Relaxed surfaces of Si2N2O (Aea2)

Miller indices refer to the conventional cell with roughly a = 5.4 Å, b = 8.8 Å, c = 4.8 Å. A slab's termination, or an adsorbate's site, needn't be the most stable one. Unless it was free, the lattice is the bulk crystal's, which may come from another functional.

A (100) slab (12 N, 6 O and 12 Si atoms), relaxed in r2SCAN:
30
Lattice="4.8313 0 0 2.4157 4.4077 0 0 0 28.4697" pbc="T T F"
N 2.861 1.688 6.859
Si 4.344 1.377 7.383
O 2.507 4.315 7.452
Si 2.188 2.77 7.924
N 5.319 2.525 8.193
N 2.896 2.644 9.541
Si 4.579 2.95 9.723
O 2.474 0.066 10.167
Si 2.172 1.58 10.687
N 5.318 1.885 10.879
N 2.899 1.862 12.228
Si 4.586 1.568 12.41
O 0.053 0.046 12.884
Si 2.17 2.936 13.374
N 5.316 2.635 13.561
N 2.901 2.635 14.908
Si 4.585 2.936 15.096
O 2.469 0.046 15.586
Si 2.17 1.568 16.06
N 5.315 1.862 16.242
N 2.902 1.885 17.59
Si 4.588 1.58 17.783
O 0.059 0.066 18.303
Si 2.164 2.95 18.747
N 5.311 2.644 18.929
N 2.904 2.525 20.276
Si 4.603 2.77 20.546
O 4.923 4.315 21.017
Si 1.928 1.377 21.087
N 5.276 1.688 21.611

A (120) slab (24 N, 12 O and 24 Si atoms), relaxed in r2SCAN with the first 22 atoms held:
60
Lattice="7.3529 0 0 -3.1745 9.1263 0 0 0 23.9385" pbc="T T F"
O 1.177 2.927 10.266
O -0.41 7.491 10.266
N 5.137 1.287 10.985
N 3.549 5.85 10.985
Si 4.418 4.369 11.102
Si 2.831 8.932 11.102
Si 1.638 3.402 11.746
Si 0.051 7.965 11.746
N 3.357 3.225 11.842
N 1.77 7.788 11.842
O -1.575 4.528 11.969
O -3.162 9.091 11.969
N 2.719 0.446 12.096
N 1.132 5.009 12.096
Si 3.958 1.651 12.193
Si 2.37 6.214 12.193
Si 1.177 0.684 12.836
Si -0.41 5.247 12.836
N 0.939 2.384 12.953
N -0.648 6.947 12.953
O 4.613 1.565 13.672
O 3.026 6.128 13.672
O 3.499 8.566 6.857
N 1.908 2.724 7.638
N 0.262 7.261 7.633
Si 1.015 5.923 8.028
Si 2.556 1.319 8.06
Si 7.111 0.108 8.16
N 1.558 0.038 8.431
N 0.026 4.55 8.355
O 4.087 1.227 8.494
O 2.52 5.758 8.496
N 6.715 1.784 8.634
Si 0.659 2.926 8.697
Si -1.571 4.861 8.707
N -2.21 6.375 8.723
Si -0.934 7.635 8.707
Si 5.222 1.981 9.401
Si 3.566 6.651 9.422
N 4.929 3.711 9.557
N 3.307 8.311 9.574
N -0.391 4.418 14.384
N -1.994 9.026 14.366
Si 0.43 2.871 14.529
Si -1.146 7.573 14.526
Si 5.024 1.88 15.237
Si 5.579 4.797 15.232
N 5.125 6.374 15.219
Si 3.34 6.57 15.236
N -0.605 1.794 15.3
O 1.804 2.978 15.433
O 0.211 7.521 15.456
N 2.913 8.185 15.519
N 4.527 3.555 15.574
Si 0.111 0.228 15.78
Si 2.908 4.005 15.894
Si 1.331 8.58 15.896
N 4.175 0.965 16.306
N 2.623 5.516 16.298
O -2.322 9.116 17.094

A (010) slab (12 N, 6 O and 12 Si atoms), relaxed in r2SCAN:
30
Lattice="4.8313 0 0 0 5.3668 0 0 0 26.9432" pbc="T T F"
O 0.116 2.702 6.808
Si 4.62 2.238 8.214
N 0.469 0.629 8.714
Si 2.11 0.572 8.699
N 2.924 1.999 8.727
N 2.906 4.65 9.385
N 0.456 3.285 9.522
Si 2.131 3.14 9.747
Si 4.591 4.815 9.753
O 2.474 2.727 11.281
O 4.815 5.365 11.266
Si 4.55 0.499 12.784
Si 2.14 2.226 12.787
N 2.864 0.686 13.078
N 0.454 2.035 13.084
N 2.864 3.37 13.865
N 0.454 4.718 13.859
Si 4.55 3.182 14.159
Si 2.14 4.909 14.156
O 2.474 0.044 15.662
O 4.815 2.681 15.677
Si 2.131 0.456 17.196
Si 4.591 2.131 17.19
N 0.456 0.602 17.421
N 2.906 1.966 17.558
N 0.469 3.312 18.229
Si 2.11 3.255 18.244
N 2.924 4.682 18.216
Si 4.62 4.921 18.729
O 0.116 0.018 20.135

A (011) slab (12 N, 6 O and 12 Si atoms), relaxed in r2SCAN with the first 10 atoms held:
30
Lattice="5.0263 0 0 0 5.3668 0 0 0 25.7715" pbc="T T F"
Si 1.497 0.483 11.097
N 0.209 4.7 11.225
N 0.881 2.017 11.593
O 2.686 0 12.087
Si 4.16 4.884 12.556
Si 0.336 2.201 13.215
N 4.074 3.35 13.343
N 4.746 0.666 13.711
O 1.525 2.683 14.205
Si 2.999 3.166 14.675
O 0.751 0.075 7.204
Si 4.226 0.368 7.322
N 3.451 1.808 7.468
N 3.248 4.449 7.456
Si 1.835 4.806 8.29
Si 2.715 2.177 8.949
N 1.399 3.329 9.078
N 2.011 0.672 9.5
O 3.837 2.687 10.034
Si 0.311 3.168 10.406
Si 4.201 0.426 15.309
N 2.862 4.706 15.505
N 3.678 2.014 15.79
O 0.269 5.167 16.36
Si 1.795 4.91 16.867
Si 3.199 2.195 17.393
N 1.997 3.417 17.725
N 2.108 0.927 17.868
O 4.504 2.245 18.364
Si 1.073 2.18 18.529
